Relaxed structures from a DFT study of these cases:
- the reaction C2F3O2* → C2F3O* + O* at a full inhibitor layer of CF3COOH (bound by CF3COOH → C2O2F3* + ½ H2; 6.1 per nm²) on bare Cu(111)
- the reaction C2F3O2* → CF3* + CO2 at a full inhibitor layer of CF3COOH (bound by CF3COOH → C2O2F3* + ½ H2; 6.1 per nm²) on bare Cu(111)

They can include metastable forms and reference structures, such as a clean host or a free molecule. Learned potentials proposed many of the starting structures, and made any amorphous part.

A slab (C18Cu108F27O18), relaxed in r2SCAN+rVV10 with the first 54 atoms held:
171
Lattice="13.0813 0 0 -6.5407 11.3288 0 0 0 27.5" pbc="T T F"
Cu 2.907 0 6
Cu 7.267 0 6
Cu 11.628 0 6
Cu 0.727 1.259 6
Cu 5.087 1.259 6
Cu 9.448 1.259 6
Cu -1.454 2.518 6
Cu 2.907 2.518 6
Cu 7.267 2.518 6
Cu 0.727 3.776 6
Cu 5.087 3.776 6
Cu 9.448 3.776 6
Cu -1.454 5.035 6
Cu 2.907 5.035 6
Cu 7.267 5.035 6
Cu -3.634 6.294 6
Cu 0.727 6.294 6
Cu 5.087 6.294 6
Cu -1.454 7.553 6
Cu 2.907 7.553 6
Cu 7.267 7.553 6
Cu -3.634 8.811 6
Cu 0.727 8.811 6
Cu 5.087 8.811 6
Cu -5.814 10.07 6
Cu -1.453 10.07 6
Cu 2.907 10.07 6
Cu 1.454 0 8.055
Cu 5.814 0 8.055
Cu 10.174 0 8.055
Cu -0.727 1.259 8.055
Cu 3.634 1.259 8.055
Cu 7.994 1.259 8.055
Cu 1.454 2.518 8.055
Cu 5.814 2.518 8.055
Cu 10.174 2.518 8.055
Cu -0.727 3.776 8.055
Cu 3.634 3.776 8.055
Cu 7.994 3.776 8.055
Cu -2.907 5.035 8.055
Cu 1.454 5.035 8.055
Cu 5.814 5.035 8.055
Cu -0.727 6.294 8.055
Cu 3.634 6.294 8.055
Cu 7.994 6.294 8.055
Cu -2.907 7.553 8.055
Cu 1.454 7.553 8.055
Cu 5.814 7.553 8.055
Cu -5.087 8.811 8.055
Cu -0.727 8.811 8.055
Cu 3.634 8.811 8.055
Cu -2.907 10.07 8.055
Cu 1.454 10.07 8.055
Cu 5.814 10.07 8.055
Cu 6.534 1.244 10.125
Cu 10.899 1.244 10.112
Cu 2.147 1.261 10.123
Cu -0.004 2.495 10.125
Cu 4.348 2.483 10.098
Cu 8.691 2.489 10.106
Cu 2.176 3.761 10.133
Cu 6.543 3.765 10.094
Cu 10.885 3.754 10.067
Cu 0 5.011 10.119
Cu 4.344 5.034 10.096
Cu 8.697 5.051 10.113
Cu -2.184 6.254 10.099
Cu 6.522 6.268 10.095
Cu -4.339 7.538 10.105
Cu 0.006 7.533 10.092
Cu 4.321 7.532 10.091
Cu -2.184 8.818 10.1
Cu 2.157 8.801 10.148
Cu 6.53 8.8 10.09
Cu -4.383 10.028 10.115
Cu 4.357 10.035 10.097
Cu -0.003 10.056 10.12
Cu -2.197 11.315 10.072
Cu 2.176 11.315 10.119
Cu 6.526 11.306 10.127
Cu 2.164 6.269 10.161
Cu 5.075 3.756 12.044
Cu 9.388 3.783 12.04
Cu -1.476 7.531 12.043
Cu 7.312 7.522 12.045
Cu -3.691 11.297 12.05
Cu 5.055 1.22 12.123
Cu 9.431 1.322 12.139
Cu 11.589 2.512 12.112
Cu 0.765 3.736 12.145
Cu -1.494 4.996 12.12
Cu 5.088 6.274 12.117
Cu 5.108 8.739 12.095
Cu 2.918 10.041 12.14
Cu -1.499 10.07 12.122
Cu 0.778 11.313 12.145
Cu 5.054 11.28 12.127
Cu 0.672 1.208 12.194
Cu 2.92 2.453 12.17
Cu 7.206 2.521 12.177
Cu 2.937 5.018 12.183
Cu 7.237 5.046 12.181
Cu -3.618 6.267 12.187
Cu 0.672 6.255 12.169
Cu 2.845 7.552 12.168
Cu -3.615 8.797 12.193
Cu 0.664 8.802 12.174
Cu 7.249 10.001 12.174
O -1.592 3.747 13.822
O 5.228 7.529 13.826
O -1.544 11.317 13.822
O 3.996 10.624 13.888
O 9.656 1.347 14.127
O 3.221 2.557 14.115
O 6.958 2.724 14.136
O 0.625 3.701 14.137
O 3.337 4.808 14.111
O -3.409 6.396 14.146
O 0.379 6.384 14.12
O 0.27 8.627 14.119
O 7.19 10.06 14.146
O 0.674 11.297 14.143
O 0.445 0.972 14.152
O 7.177 4.962 14.156
O 3.019 7.684 14.167
O -3.411 8.647 14.155
C -0.538 3.721 14.548
C 10.061 0.266 14.572
C 4.187 7.581 14.564
C -0.492 11.298 14.551
C 3.294 3.678 14.663
C 7.18 3.83 14.689
C -3.518 7.519 14.693
C 0.315 7.504 14.672
C -5.885 11.185 14.692
C 10.025 0.012 16.093
C -0.812 3.71 16.064
F 8.988 3.762 16.131
C 4.473 7.507 16.078
F 7.761 7.505 16.142
F -4.086 11.245 16.143
C -0.783 11.273 16.064
C 3.432 3.689 16.202
C 7.645 3.768 16.164
C -3.977 7.508 16.173
C 0.211 7.496 16.214
C -5.428 11.228 16.17
F 5.166 6.399 16.339
F 2.867 10.181 16.33
F 5.028 1.012 16.391
F 11.545 2.628 16.37
F -1.513 4.794 16.393
F 5.205 8.561 16.439
F -1.488 10.177 16.353
F 4.748 3.699 16.493
F -1.095 7.495 16.54
F 4.744 11.247 16.545
F 9.408 0.976 16.748
F 2.884 4.778 16.729
F 0.772 6.413 16.733
F 0.774 8.572 16.746
F 0.691 0.996 16.791
F 2.887 2.62 16.758
F 7.237 2.659 16.77
F 0.309 3.688 16.768
F -3.568 6.423 16.818
F 3.355 7.496 16.79
F -3.571 8.581 16.836
F 0.328 11.274 16.784
F 7.242 4.816 16.868
F -5.828 10.168 16.857

A slab (C17Cu108F27O16), relaxed in r2SCAN+rVV10 with the first 54 atoms held:
168
Lattice="13.0813 0 0 -6.5407 11.3288 0 0 0 27.5" pbc="T T F"
Cu 2.907 0 6
Cu 7.267 0 6
Cu 11.628 0 6
Cu 0.727 1.259 6
Cu 5.087 1.259 6
Cu 9.448 1.259 6
Cu -1.454 2.518 6
Cu 2.907 2.518 6
Cu 7.267 2.518 6
Cu 0.727 3.776 6
Cu 5.087 3.776 6
Cu 9.448 3.776 6
Cu -1.454 5.035 6
Cu 2.907 5.035 6
Cu 7.267 5.035 6
Cu -3.634 6.294 6
Cu 0.727 6.294 6
Cu 5.087 6.294 6
Cu -1.454 7.553 6
Cu 2.907 7.553 6
Cu 7.267 7.553 6
Cu -3.634 8.811 6
Cu 0.727 8.811 6
Cu 5.087 8.811 6
Cu -5.814 10.07 6
Cu -1.453 10.07 6
Cu 2.907 10.07 6
Cu 1.454 0 8.055
Cu 5.814 0 8.055
Cu 10.174 0 8.055
Cu -0.727 1.259 8.055
Cu 3.634 1.259 8.055
Cu 7.994 1.259 8.055
Cu 1.454 2.518 8.055
Cu 5.814 2.518 8.055
Cu 10.174 2.518 8.055
Cu -0.727 3.776 8.055
Cu 3.634 3.776 8.055
Cu 7.994 3.776 8.055
Cu -2.907 5.035 8.055
Cu 1.454 5.035 8.055
Cu 5.814 5.035 8.055
Cu -0.727 6.294 8.055
Cu 3.634 6.294 8.055
Cu 7.994 6.294 8.055
Cu -2.907 7.553 8.055
Cu 1.454 7.553 8.055
Cu 5.814 7.553 8.055
Cu -5.087 8.811 8.055
Cu -0.727 8.811 8.055
Cu 3.634 8.811 8.055
Cu -2.907 10.07 8.055
Cu 1.454 10.07 8.055
Cu 5.814 10.07 8.055
Cu 6.531 1.233 10.101
Cu 10.906 1.238 10.118
Cu 2.165 1.263 10.117
Cu -0.011 2.516 10.099
Cu 4.333 2.492 10.096
Cu 8.708 2.483 10.09
Cu 6.524 3.762 10.07
Cu 10.88 3.76 10.061
Cu 0.008 5.022 10.14
Cu 4.33 5.031 10.075
Cu 8.683 5.024 10.077
Cu -2.181 6.268 10.076
Cu 6.544 6.274 10.118
Cu 0.019 7.538 10.098
Cu 4.334 7.549 10.108
Cu 8.705 7.55 10.091
Cu -2.183 8.812 10.097
Cu 6.524 8.779 10.139
Cu -4.374 10.029 10.107
Cu 0.005 10.057 10.123
Cu -2.199 11.304 10.062
Cu 2.172 11.306 10.142
Cu 6.534 11.293 10.096
Cu 2.165 3.765 10.151
Cu 2.167 6.284 10.173
Cu 2.179 8.814 10.168
Cu 4.36 10.056 10.164
Cu 5.062 3.746 12.046
Cu -1.481 7.514 12.047
Cu 5.038 1.236 12.081
Cu 0.708 1.26 12.093
Cu 9.448 1.306 12.132
Cu 7.22 2.485 12.096
Cu 11.59 2.553 12.086
Cu 9.378 3.785 12.056
Cu -1.522 5.042 12.108
Cu 5.089 6.249 12.068
Cu 9.433 6.252 12.054
Cu 7.29 10.011 12.133
Cu -1.494 10.062 12.111
Cu -3.686 11.299 12.064
Cu 7.265 0.015 12.179
Cu 11.67 0.007 12.178
Cu 2.905 2.456 12.221
Cu 0.74 3.741 12.197
Cu 2.928 5.016 12.177
Cu 7.228 4.951 12.209
Cu 0.675 6.269 12.218
Cu 2.888 7.544 12.183
Cu 7.292 7.47 12.166
Cu -3.592 8.761 12.165
Cu 0.681 8.812 12.158
Cu 5.103 8.758 12.178
Cu 2.924 10.102 12.224
O -1.713 3.791 13.765
O -1.751 11.242 13.802
O 12.593 0.668 13.983
O 9.584 1.37 14.075
C 7.225 4.417 14.122
O 3.231 4.844 14.093
O 7.699 7.344 14.069
O 3.001 7.603 14.129
O 5.089 8.437 14.107
O -3.428 8.454 14.124
O 0.274 8.728 14.077
O -5.677 10.212 14.097
O 6.975 0.209 14.179
O 3.108 2.6 14.19
O 0.472 3.644 14.223
O 0.283 6.48 14.169
O 3.082 10.453 14.163
F 6.95 3.037 14.312
C 5.805 0.087 14.559
C -0.708 3.777 14.56
C -6.224 11.221 14.58
C 9.586 0.269 14.671
C 3.16 3.745 14.695
F 8.413 4.593 14.74
C 0.221 7.625 14.673
C -4.421 7.895 14.651
C 4.059 7.993 14.668
F 6.301 5.035 14.868
C 0.765 0.232 16.022
F 2.1 0.27 16.04
C -1.105 3.984 16.037
C 5.47 0.209 16.061
F -1.761 5.147 16.129
C 9.614 0.324 16.215
F 4.785 1.343 16.243
C 3.183 3.871 16.241
C -0.048 7.725 16.195
C -4.476 7.819 16.198
C 4.152 7.856 16.204
F 0.297 1.407 16.421
F 11.149 3.015 16.422
F -1.377 7.76 16.374
F -1.828 10.516 16.445
F 4.826 6.735 16.489
F 10.899 0.345 16.611
F 2.555 4.982 16.619
F 9.195 6.683 16.595
F 7.345 7.803 16.619
F 9.011 1.412 16.674
F 4.455 3.945 16.654
F 0.465 8.844 16.696
F 4.803 8.89 16.733
F 2.501 10.577 16.744
F 6.56 0.254 16.809
F 2.603 2.834 16.831
F -0.056 4.01 16.84
F 2.95 7.778 16.763
F -3.85 8.847 16.758
F 0.444 6.688 16.856
F 6.898 10.619 16.869
